Relaxed structures from a DFT study of these cases:
- an O vacancy with added N near the interface of amorphous Al2O3 on amorphous InGaZnO4
- an O vacancy near the interface of amorphous Al2O3 on amorphous InGaZnO4

They can include metastable forms and reference structures, such as a clean host or a free molecule. Learned potentials proposed many of the starting structures, and made any amorphous part.

A periodic cell (Al52Ga20In20NO157Zn20, charge +3), relaxed in r2SCAN:
270
Lattice="11 0 0 0 11 0 0 0 25.6374" pbc="T T T"
O 7.572 9.479 0.232
Ga 8.3 3.773 0.349
O 0.294 9.91 0.252
In 2.589 3.942 0.523
O 5.666 7.161 0.606
Zn 7.017 0.271 0.748
Zn 3.592 0.528 0.729
Ga 5.696 5.294 1.08
O 8.959 5.353 1.11
In 3.575 7.502 1.117
In 9.415 9.096 1.052
O 5.863 3.253 1.173
In 10.952 6.148 1.222
O 1.403 7.721 1.177
O 3.845 5.368 1.375
O 9.114 2.673 1.613
O 3.121 2.194 1.68
Zn 0.013 2.896 1.671
O 3.319 9.837 1.674
O 0.436 0.971 1.765
Zn 1.446 9.642 1.873
O 0.938 4.48 2.199
O 5.794 0.306 2.371
O 8.734 10.668 2.388
O 9.608 7.576 2.55
Ga 5.73 2.143 2.563
O 6.383 5.593 2.859
Zn 8.424 5.85 2.958
Ga 10.309 0.336 3.051
O 4.284 7.709 3.111
Ga 2.823 2.043 3.469
Zn 8.818 2.926 3.495
O 0.323 9.751 3.489
In 4.22 9.9 3.564
O 0.968 6.715 3.726
O 7.117 2.154 3.793
O 4.563 2.741 3.895
Zn 4.92 4.756 3.924
Ga 1.279 4.878 4.002
Ga 10.677 8.007 4.001
In 7.323 10.955 4.079
Zn 2.805 7.126 4.211
O 2.913 0.434 4.334
O 9.364 4.583 4.252
In 6.025 7.354 4.287
O 1.583 3.017 4.351
O 10.048 1.492 4.454
O 5.983 9.423 4.516
O 3.151 5.214 4.595
O 7.926 6.922 4.979
Zn 1.512 10.22 5.005
O 2.848 8.839 5.086
Ga 5.742 2.502 5.449
O 8.714 10.05 5.398
O 6.155 4.317 5.486
Zn 0.11 2.931 5.638
O 10.64 8.155 5.816
O 6.617 0.973 5.902
O 0.807 4.902 5.941
In 8.274 5.019 5.943
O 5.026 6.848 6.097
In 9.698 0.547 6.398
In 2.763 4.103 6.416
O 4.173 2.431 6.579
In 8.628 8.255 6.559
O 0.718 10.764 6.685
Zn 0.226 6.519 6.766
Zn 2.783 0.964 6.869
In 3.756 8.247 6.871
O 9.729 2.62 7.017
O 1.516 2.506 7.13
O 4.13 10.403 7.161
Zn 5.642 5.383 7.258
O 9.332 6.329 7.405
In 6.312 10.815 7.538
O 1.683 7.655 7.611
O 7.004 8.844 7.741
O 7.39 4.408 7.751
Ga 0.717 9.258 7.771
O 8.391 0.413 8.077
O 3.999 4.559 8.099
In 8.061 2.546 8.438
Ga 4.383 2.68 8.528
O 6.05 1.835 8.577
O 10.048 9.045 8.603
In 0.217 3.049 8.714
O 3.289 1.154 9.042
Zn 8.414 5.533 9.021
O 4.111 8.332 8.959
Ga 3.78 10.244 9.016
O 5.921 6.118 9.181
O 1.876 9.807 9.204
In 6.222 8.135 9.521
O 9.39 3.831 9.584
Zn 2.189 7.741 9.642
O 10.86 1.225 9.681
O 5.574 10.317 9.787
O 1.675 3.883 9.924
In 9.336 10.883 9.878
Zn 1.584 0.533 10.028
Ga 4.531 5.264 10.02
Ga 9.926 7.888 10.112
O 8.244 7.075 10.267
Zn 6.134 1.228 10.42
O 4.502 3.398 10.352
O 0.449 6.95 10.384
O 8.054 1.463 10.563
O 3.17 6.386 10.69
Ga 2.825 2.965 11.126
O 9.746 9.384 11.259
In 9.247 2.848 11.54
In 1.212 5.333 11.514
O 2.17 1.336 11.671
O 3.096 9.167 11.664
Zn 4.624 10.304 11.79
O 5.447 5.943 11.935
O 5.203 1.058 12.043
Zn 7.469 6.306 12.043
Ga 4.171 7.415 11.982
O 10.985 3.656 12.147
O 5.653 8.654 12.173
O 8.062 4.459 12.396
O 2.764 4.196 12.47
O 10.098 1.157 12.825
Ga 0.949 1.224 13.038
Ga 9.723 8.971 13.043
Zn 4.439 4.755 13.113
O 8.113 7.965 13.212
Ga 2.224 9.067 13.303
O 0.474 8.267 13.398
Ga 6.045 1.548 13.535
O 3.176 7.289 13.496
O 0.577 5.544 13.631
Ga 6.544 8.8 13.804
Al 0.095 3.904 13.895
O 1.554 10.73 13.942
O 7.677 2.214 14.013
O 5.247 3.167 14.035
Al 7.984 4.018 14.074
O 1.029 2.492 14.363
O 6.141 10.721 14.378
O 9.489 9.987 14.54
Al 0.656 6.948 14.573
In 9.357 1.096 14.828
O 9.562 3.71 14.832
O 7.559 5.584 14.912
O 4.395 5.572 15.124
O 3.096 9.143 15.096
O 5.787 7.761 15.248
Al 3.644 7.414 15.278
Al 4.625 3.596 15.614
O 10.238 7.23 15.566
O 1.995 6.684 15.697
Al 1.988 10.379 15.678
Al 6.003 5.938 15.755
O 2.937 3.52 15.865
Al 9.872 8.987 15.942
Al 6.245 0.072 16.125
Al 1.411 2.469 16.127
Al 8.686 6.517 16.067
Al 2.145 5.031 16.234
O 2.375 0.972 16.336
O 0.585 4.205 16.316
O 7.957 0.307 16.357
O 8.272 8.31 16.361
O 0.452 9.673 16.401
O 10.582 1.816 16.532
N 5.149 1.818 16.559
O 5.93 4.281 16.6
Al 9.892 3.551 16.721
O 5.514 9.73 16.931
Al 6.637 8.304 17
O 8.977 5.12 17.142
O 8.127 2.788 17.282
O 6.817 6.488 17.31
O 3.964 7.552 17.292
Al 7.369 4.332 17.591
O 4.893 2.168 17.717
O 2.683 10.043 17.667
Al 8.062 1.16 17.892
O 2.518 5.173 17.938
Al 4.151 9.193 17.898
O 1.587 2.502 18.121
Al 0.936 9.494 18.12
Al 2.439 0.853 18.171
Al 2.775 6.817 18.422
O 6.588 0.472 18.62
O 10.328 3.459 18.587
O 1.403 7.88 18.592
Al 1.158 4.25 18.726
O 10.233 9.05 18.7
Al 10.917 1.765 18.753
O 6.864 8.494 18.767
O 0.894 0.148 18.885
O 9.4 0.785 18.917
O 0.133 5.696 18.943
Al 7.265 6.767 19.182
O 7.497 4.734 19.305
Al 9.489 5.003 19.31
O 8.989 6.786 19.4
Al 10.732 7.384 19.352
O 3.622 0.875 19.527
Al 5.348 1.43 19.515
O 4.584 9.263 19.657
Al 9.492 10.233 19.773
Al 6.422 9.857 19.879
O 3.49 6.699 20.022
O 5.979 6.356 20.337
O 1.894 4.21 20.406
O 0.525 1.874 20.51
O 6.115 2.744 20.464
O 8.002 10.173 20.608
Al 0.935 0.162 20.849
Al 6.192 4.594 20.809
Al 4.868 7.696 20.836
O 5.611 0.292 20.892
O 2.137 9.845 20.859
Al 3.841 10.461 20.941
O 9.82 4.662 21.017
Al 2.981 5.429 21.127
O 0.175 7.447 21.063
O 10.451 10.317 21.196
O 6.236 8.729 21.488
Al 1.325 2.984 21.558
O 4.424 4.495 21.613
Al 1.708 8.165 21.841
Al 6.68 1.62 21.909
Al 0.112 5.757 21.901
O 3.615 8.278 22.039
O 1.885 6.257 22.23
Al 7.601 9.581 22.232
O 8.322 2.319 22.322
O 7.22 4.841 22.308
O 2.743 2.398 22.491
Al 8.9 4.19 22.463
O 0.998 0.458 22.631
O 0.499 3.978 22.711
O 3.91 10.945 22.751
Al 4.175 3.335 22.936
O 6.981 0.077 23.045
Al 10.61 10.217 22.993
O 5.647 2.385 23.145
O 9.804 5.92 23.137
O 9.077 9.059 23.076
O 0.805 8.848 23.318
Al 2.503 0.822 23.354
O 5.039 6.437 23.464
Al 6.583 5.756 23.705
Al 4.154 7.895 23.666
Al 9.286 7.431 23.825
Al 5.356 10.824 23.801
Al 8.768 1.749 23.959
O 7.575 7.159 24.207
O 10.018 0.527 24.269
O 9.353 3.548 24.259
O 5.367 9.111 24.262
Al 0.134 3.95 24.4
O 4.073 3.475 24.693
O 2.849 8.022 24.804
O 2.196 0.513 25.014
Al 5.737 2.648 25.041
O 6.699 4.606 25.085
Al 1.067 8.374 25.059
O 7.522 1.959 25.218
Al 6.566 8.223 25.224
O 5.217 0.819 25.265
O 1.016 5.178 25.262
O 10.288 7.652 25.269
O 0.649 2.582 25.377
Al 0.49 0.746 25.546

A periodic cell (Al52Ga20In20NO157Zn20, charge +2, net moment 1 μB), relaxed in r2SCAN:
270
Lattice="11 0 0 0 11 0 0 0 25.6374" pbc="T T T"
O 7.59 9.485 0.221
Ga 8.319 3.768 0.328
O 0.301 9.918 0.252
In 2.6 3.949 0.504
O 5.71 7.178 0.647
Zn 7.002 0.267 0.711
Zn 3.591 0.533 0.704
Ga 5.712 5.298 1.08
O 8.984 5.343 1.11
In 3.595 7.51 1.097
In 9.426 9.095 1.051
O 5.87 3.244 1.169
In 10.967 6.151 1.204
O 1.412 7.724 1.165
O 3.858 5.379 1.348
O 9.114 2.668 1.607
Zn 0.013 2.9 1.65
O 3.342 9.822 1.631
O 3.116 2.2 1.653
O 0.439 0.976 1.757
Zn 1.467 9.645 1.864
O 0.947 4.475 2.192
O 5.815 0.295 2.355
O 8.768 10.646 2.416
Ga 5.763 2.131 2.558
O 9.619 7.57 2.551
O 6.396 5.572 2.871
Zn 8.443 5.836 2.958
Ga 10.341 0.33 3.062
O 4.295 7.702 3.104
Ga 2.831 2.035 3.442
Zn 8.829 2.911 3.492
O 0.354 9.744 3.492
In 4.253 9.889 3.523
O 0.985 6.713 3.717
O 7.137 2.125 3.798
O 4.577 2.718 3.88
Zn 4.946 4.73 3.943
Ga 1.303 4.874 3.987
Ga 10.695 8.004 3.998
In 7.35 10.937 4.086
O 2.913 0.395 4.228
Zn 2.818 7.126 4.206
O 9.351 4.566 4.268
In 6.03 7.335 4.293
O 1.615 3.01 4.364
O 10.072 1.484 4.469
O 6.006 9.404 4.493
O 3.17 5.211 4.579
O 7.928 6.911 4.997
Zn 1.555 10.22 5.006
O 2.881 8.83 5.092
O 8.728 10.051 5.437
Ga 5.717 2.459 5.46
O 6.149 4.27 5.513
Zn 0.094 2.948 5.636
O 10.646 8.144 5.813
O 6.604 0.937 5.902
O 0.811 4.897 5.914
In 8.25 5.003 5.956
O 5.057 6.832 6.125
In 9.717 0.549 6.432
In 2.763 4.066 6.386
O 4.136 2.361 6.559
In 8.638 8.245 6.578
O 0.756 10.755 6.693
Zn 0.233 6.506 6.755
In 3.777 8.236 6.878
Zn 2.725 0.943 6.969
O 9.705 2.626 7.023
O 1.478 2.512 7.146
O 4.131 10.383 7.192
Zn 5.615 5.365 7.325
O 9.344 6.312 7.41
O 1.693 7.641 7.606
In 6.312 10.808 7.563
O 7.383 4.422 7.784
O 7.009 8.831 7.771
Ga 0.726 9.243 7.784
O 8.386 0.411 8.104
O 3.973 4.515 8.058
In 8.051 2.548 8.462
Ga 4.369 2.691 8.51
O 6.037 1.836 8.574
O 10.054 9.037 8.605
In 0.206 3.046 8.743
O 3.282 1.148 9.048
Zn 8.444 5.527 9.038
O 4.123 8.31 8.973
Ga 3.785 10.218 9.048
O 1.884 9.782 9.217
O 5.903 6.086 9.262
In 6.225 8.115 9.55
O 10.866 1.183 9.634
O 9.389 3.821 9.615
Zn 2.203 7.678 9.619
O 5.572 10.323 9.817
In 9.312 10.898 9.925
Zn 1.582 0.506 10.038
O 1.658 3.868 9.965
Ga 9.929 7.886 10.119
Ga 4.619 5.243 10.255
O 8.246 7.062 10.281
Zn 6.092 1.274 10.437
O 4.516 3.368 10.356
O 0.448 6.935 10.376
O 8.026 1.492 10.575
O 3.171 6.375 10.727
Ga 2.836 2.957 11.137
O 9.708 9.371 11.272
In 1.206 5.323 11.544
In 9.209 2.865 11.607
O 2.158 1.336 11.661
O 3.12 9.188 11.667
Zn 4.676 10.285 11.817
O 5.393 5.883 12.03
Ga 4.145 7.418 12.017
O 5.193 1.064 12.084
Zn 7.454 6.298 12.074
O 10.929 3.705 12.216
O 5.673 8.601 12.168
O 7.98 4.45 12.422
O 2.799 4.186 12.476
O 10.071 1.127 12.788
Ga 0.914 1.242 13.008
Ga 9.711 8.949 13.065
O 8.112 7.913 13.238
Zn 4.36 4.752 13.349
Ga 2.201 9.087 13.281
O 0.459 8.264 13.382
O 3.139 7.327 13.514
Ga 6.079 1.514 13.563
O 0.65 5.574 13.632
Ga 6.544 8.755 13.832
O 1.488 10.728 13.896
O 7.729 2.169 13.968
Al 0.094 3.965 13.989
Al 7.888 3.991 14.101
O 5.367 3.182 14.158
O 0.995 2.49 14.327
O 6.201 10.661 14.358
Al 0.646 6.971 14.593
O 9.468 9.96 14.561
In 9.382 1.068 14.834
O 9.504 3.792 14.834
O 7.421 5.522 14.978
O 3.099 9.219 15.069
O 4.21 5.676 15.236
Al 3.605 7.498 15.305
O 5.756 7.735 15.257
O 10.183 7.221 15.526
Al 1.939 10.412 15.632
O 1.954 6.769 15.74
Al 4.693 3.229 15.794
O 2.994 3.462 15.812
Al 5.857 5.886 15.848
Al 8.631 6.498 16.022
Al 9.845 8.972 15.984
Al 6.273 0.027 16.117
Al 1.408 2.502 16.086
O 0.641 4.255 16.138
Al 2.326 5.065 16.114
O 2.254 0.975 16.295
O 7.985 0.301 16.369
O 8.234 8.275 16.364
O 0.453 9.656 16.381
N 5.135 1.538 16.503
O 10.565 1.876 16.498
Al 9.892 3.605 16.685
O 5.789 4.25 16.733
O 5.548 9.701 16.942
Al 6.611 8.264 17.024
O 8.957 5.155 17.15
O 8.106 2.828 17.259
O 3.954 7.602 17.288
O 6.746 6.457 17.354
Al 7.324 4.353 17.606
O 4.509 1.652 17.718
O 2.729 10.112 17.674
Al 8.048 1.202 17.883
O 2.541 5.195 17.866
Al 4.165 9.231 17.904
Al 2.585 0.955 18.123
O 1.609 2.563 18.077
Al 0.973 9.562 18.102
Al 2.75 6.843 18.38
O 10.365 3.512 18.525
O 1.409 7.939 18.584
O 6.611 0.5 18.654
Al 10.957 1.802 18.712
Al 1.2 4.292 18.686
O 10.235 9.099 18.655
O 6.861 8.492 18.787
O 0.936 0.205 18.853
O 9.417 0.843 18.887
O 0.166 5.741 18.918
Al 7.272 6.773 19.206
O 7.506 4.757 19.32
Al 9.513 5.038 19.265
Al 10.742 7.432 19.326
O 9.003 6.814 19.378
Al 5.264 1.437 19.478
O 4.593 9.309 19.66
Al 9.509 10.29 19.738
O 3.492 0.918 19.75
Al 6.439 9.905 19.863
O 3.492 6.726 19.977
O 6.063 2.769 20.429
O 1.921 4.239 20.374
O 5.98 6.375 20.358
O 0.524 1.915 20.483
O 8.028 10.191 20.591
Al 0.983 0.195 20.786
Al 6.185 4.606 20.8
Al 4.874 7.74 20.797
O 5.621 0.319 20.886
O 2.13 9.812 20.865
Al 3.817 10.507 20.941
O 9.826 4.686 20.979
O 0.169 7.473 21.044
Al 2.991 5.467 21.1
O 10.482 10.356 21.151
Al 1.347 3.008 21.525
O 6.247 8.756 21.486
O 4.426 4.542 21.624
Al 1.714 8.185 21.815
Al 6.658 1.639 21.86
Al 0.111 5.779 21.866
O 3.635 8.247 22.035
O 1.879 6.275 22.202
Al 7.621 9.602 22.208
O 8.312 2.331 22.28
O 7.225 4.848 22.301
Al 8.908 4.195 22.423
O 2.745 2.439 22.503
O 1.026 0.483 22.586
O 0.498 3.991 22.678
O 3.912 10.951 22.755
Al 4.184 3.365 22.93
Al 10.639 10.242 22.941
O 6.998 0.094 23.037
O 9.098 9.076 23.047
O 5.654 2.405 23.129
O 9.813 5.935 23.114
Al 2.511 0.851 23.339
O 0.814 8.867 23.306
O 5.051 6.426 23.561
Al 6.607 5.757 23.709
Al 4.167 7.891 23.661
Al 9.305 7.451 23.8
Al 5.369 10.823 23.779
Al 8.756 1.741 23.913
O 10.031 0.538 24.231
O 9.354 3.548 24.228
O 7.598 7.167 24.2
O 5.377 9.114 24.263
Al 0.137 3.951 24.368
O 4.091 3.482 24.691
O 2.855 8.031 24.793
O 2.191 0.525 24.995
Al 5.747 2.65 25.028
Al 1.075 8.389 25.043
O 6.725 4.611 25.094
O 5.225 0.82 25.248
O 7.532 1.96 25.198
O 1.022 5.172 25.245
Al 6.58 8.222 25.217
O 10.298 7.66 25.255
O 0.639 2.586 25.361
Al 0.486 0.752 25.527

A periodic cell (Al52Ga20In20NO157Zn20, charge +1), relaxed in r2SCAN:
270
Lattice="11 0 0 0 11 0 0 0 25.6374" pbc="T T T"
O 7.595 9.483 0.222
Ga 8.325 3.756 0.316
O 0.3 9.919 0.254
In 2.599 3.949 0.492
Zn 6.973 0.258 0.686
Zn 3.58 0.532 0.686
O 5.731 7.184 0.669
Ga 5.715 5.297 1.081
O 8.993 5.33 1.103
In 3.602 7.51 1.088
In 9.428 9.091 1.057
O 5.866 3.234 1.17
In 10.971 6.148 1.187
O 1.414 7.721 1.153
O 3.861 5.382 1.331
O 3.103 2.2 1.638
O 9.103 2.663 1.612
Zn 0.004 2.895 1.641
O 3.352 9.811 1.606
O 0.432 0.973 1.755
Zn 1.476 9.64 1.861
O 0.944 4.468 2.186
O 5.823 0.283 2.345
O 8.791 10.616 2.454
Ga 5.785 2.116 2.56
O 9.625 7.554 2.553
O 6.403 5.557 2.878
Zn 8.452 5.814 2.954
Ga 10.362 0.319 3.082
O 4.306 7.695 3.1
Ga 2.834 2.026 3.429
Zn 8.834 2.89 3.503
O 0.375 9.729 3.497
In 4.276 9.88 3.498
O 1.009 6.712 3.708
O 7.148 2.093 3.81
O 4.584 2.694 3.875
Zn 4.967 4.706 3.962
Ga 1.317 4.87 3.975
Ga 10.707 7.989 3.997
In 7.375 10.921 4.115
O 2.909 0.366 4.166
Zn 2.838 7.12 4.22
O 9.334 4.552 4.276
In 6.037 7.322 4.304
O 1.629 3 4.371
O 10.084 1.47 4.492
O 6.024 9.39 4.477
O 3.182 5.199 4.564
O 7.927 6.906 5.034
Zn 1.585 10.204 5.009
O 2.915 8.823 5.104
Ga 5.697 2.423 5.476
O 6.146 4.23 5.531
O 8.739 10.054 5.496
Zn 0.078 2.954 5.642
O 10.651 8.126 5.809
O 6.587 0.905 5.921
O 0.809 4.893 5.888
In 8.241 4.99 5.974
O 5.063 6.816 6.136
In 2.753 4.033 6.358
In 9.736 0.548 6.489
O 4.104 2.312 6.549
In 8.654 8.238 6.625
O 0.79 10.743 6.7
Zn 0.243 6.495 6.755
In 3.804 8.236 6.901
Zn 2.677 0.925 7.029
O 9.677 2.633 7.03
O 1.444 2.52 7.163
O 4.133 10.371 7.231
Zn 5.601 5.362 7.366
O 9.363 6.286 7.424
O 1.711 7.628 7.605
In 6.313 10.803 7.612
O 7.374 4.43 7.807
O 7.008 8.819 7.819
Ga 0.739 9.229 7.799
O 3.95 4.487 8.018
O 8.381 0.408 8.149
In 8.036 2.549 8.491
Ga 4.352 2.688 8.497
O 6.021 1.841 8.585
O 10.055 9.003 8.577
In 0.191 3.045 8.781
O 4.138 8.3 9.003
O 3.266 1.149 9.06
Zn 8.46 5.512 9.059
Ga 3.786 10.203 9.09
O 1.887 9.759 9.237
O 5.88 6.071 9.301
O 10.87 1.122 9.534
Zn 2.211 7.636 9.614
In 6.232 8.102 9.61
O 9.376 3.801 9.65
O 5.559 10.356 9.857
Zn 1.57 0.486 10.049
O 1.655 3.851 10.001
In 9.285 10.934 10
Ga 9.934 7.873 10.103
O 8.253 7.045 10.292
O 4.527 3.355 10.351
Ga 4.65 5.23 10.36
O 0.449 6.912 10.369
Zn 6.035 1.34 10.483
O 7.982 1.516 10.601
O 3.172 6.363 10.752
Ga 2.853 2.94 11.151
O 9.702 9.354 11.26
In 1.21 5.304 11.574
O 2.142 1.331 11.655
In 9.138 2.874 11.698
O 3.151 9.21 11.675
Zn 4.717 10.298 11.861
Ga 4.144 7.429 12.028
O 5.385 5.882 12.08
Zn 7.468 6.282 12.12
O 5.702 8.583 12.134
O 5.144 1.111 12.151
O 10.866 3.743 12.244
O 2.857 4.172 12.484
O 7.888 4.429 12.466
O 10.073 1.089 12.733
Ga 0.901 1.236 13.004
Ga 9.722 8.927 13.056
O 8.125 7.886 13.236
Ga 2.204 9.097 13.274
Zn 4.371 4.745 13.442
O 0.468 8.251 13.354
O 3.13 7.338 13.513
Ga 6.071 1.484 13.637
O 0.68 5.568 13.637
Ga 6.56 8.735 13.835
O 7.771 2.088 13.875
O 1.471 10.723 13.885
Al 0.038 3.989 14.034
Al 7.696 3.931 14.149
O 0.955 2.497 14.301
O 5.617 3.317 14.258
O 6.238 10.603 14.325
O 9.48 9.943 14.541
Al 0.658 6.974 14.586
In 9.384 1.043 14.828
O 9.412 3.801 14.834
O 7.372 5.529 15.021
O 3.111 9.242 15.046
O 4.179 5.72 15.261
Al 3.606 7.529 15.308
O 5.745 7.743 15.25
O 10.179 7.213 15.493
Al 1.944 10.418 15.625
O 1.951 6.794 15.744
O 3.048 3.467 15.757
Al 4.767 3.153 15.894
Al 5.821 5.914 15.909
Al 1.422 2.529 16.05
Al 8.627 6.486 15.994
Al 9.848 8.965 15.975
Al 6.238 0.041 16.095
O 0.641 4.268 16.058
Al 2.378 5.077 16.069
O 2.2 0.985 16.264
O 7.987 0.267 16.351
N 5.217 1.503 16.407
O 8.245 8.262 16.351
O 0.455 9.643 16.36
O 10.552 1.892 16.481
Al 9.855 3.606 16.668
O 5.734 4.317 16.829
O 5.571 9.694 16.951
Al 6.646 8.295 17.051
O 8.102 2.852 17.241
O 8.95 5.178 17.164
O 3.943 7.624 17.28
O 6.729 6.503 17.394
Al 7.309 4.364 17.623
O 2.724 10.121 17.636
O 4.453 1.56 17.714
Al 8.017 1.21 17.839
O 2.531 5.206 17.833
Al 4.167 9.257 17.886
O 1.614 2.588 18.036
Al 2.653 0.99 18.056
Al 0.973 9.581 18.082
Al 2.735 6.856 18.354
O 10.374 3.531 18.496
O 1.404 7.96 18.582
O 10.227 9.114 18.637
O 6.627 0.508 18.683
Al 10.963 1.807 18.658
Al 1.204 4.301 18.667
O 0.937 0.217 18.826
O 9.407 0.865 18.844
O 6.902 8.531 18.811
O 0.177 5.757 18.92
Al 9.519 5.054 19.244
Al 7.281 6.801 19.213
O 7.512 4.774 19.332
Al 10.742 7.454 19.32
Al 5.235 1.468 19.415
O 9.012 6.827 19.387
O 4.595 9.334 19.647
Al 9.505 10.323 19.71
O 3.449 0.946 19.772
Al 6.45 9.96 19.85
O 3.491 6.738 19.951
O 0.52 1.932 20.448
O 6.041 2.796 20.409
O 1.931 4.246 20.357
O 5.985 6.403 20.366
O 8.037 10.232 20.599
Al 1 0.211 20.738
Al 6.185 4.626 20.787
Al 4.873 7.772 20.771
O 5.602 0.355 20.874
O 2.141 9.815 20.863
Al 3.816 10.548 20.917
O 9.826 4.694 20.965
O 0.168 7.489 21.042
Al 2.993 5.483 21.079
O 10.496 10.367 21.118
Al 1.349 3.009 21.498
O 6.239 8.79 21.489
O 4.427 4.572 21.629
Al 6.636 1.661 21.821
Al 0.109 5.786 21.846
Al 1.719 8.194 21.8
O 3.637 8.222 22.031
O 1.874 6.276 22.187
Al 7.625 9.621 22.197
O 8.3 2.339 22.257
O 7.226 4.857 22.298
Al 8.906 4.192 22.402
O 2.746 2.453 22.497
O 1.027 0.501 22.553
O 0.494 3.984 22.661
O 3.908 10.951 22.749
Al 4.183 3.379 22.919
Al 10.648 10.254 22.904
O 7.003 0.111 23.036
O 9.103 9.083 23.03
O 5.654 2.418 23.119
O 9.82 5.94 23.106
Al 2.507 0.859 23.319
O 0.82 8.882 23.297
O 5.058 6.426 23.616
Al 6.616 5.756 23.712
Al 4.171 7.891 23.655
Al 9.311 7.459 23.784
Al 5.369 10.824 23.759
Al 8.733 1.725 23.884
O 10.028 0.538 24.209
O 9.347 3.542 24.212
O 7.608 7.167 24.2
Al 0.131 3.943 24.349
O 5.378 9.118 24.265
O 4.091 3.485 24.684
O 2.856 8.036 24.786
O 2.179 0.529 24.977
Al 5.744 2.652 25.019
Al 1.076 8.399 25.033
O 6.729 4.607 25.099
O 5.219 0.82 25.233
O 7.529 1.958 25.189
O 1.02 5.161 25.233
O 10.3 7.665 25.247
Al 6.582 8.218 25.213
O 0.623 2.583 25.357
Al 0.475 0.75 25.516
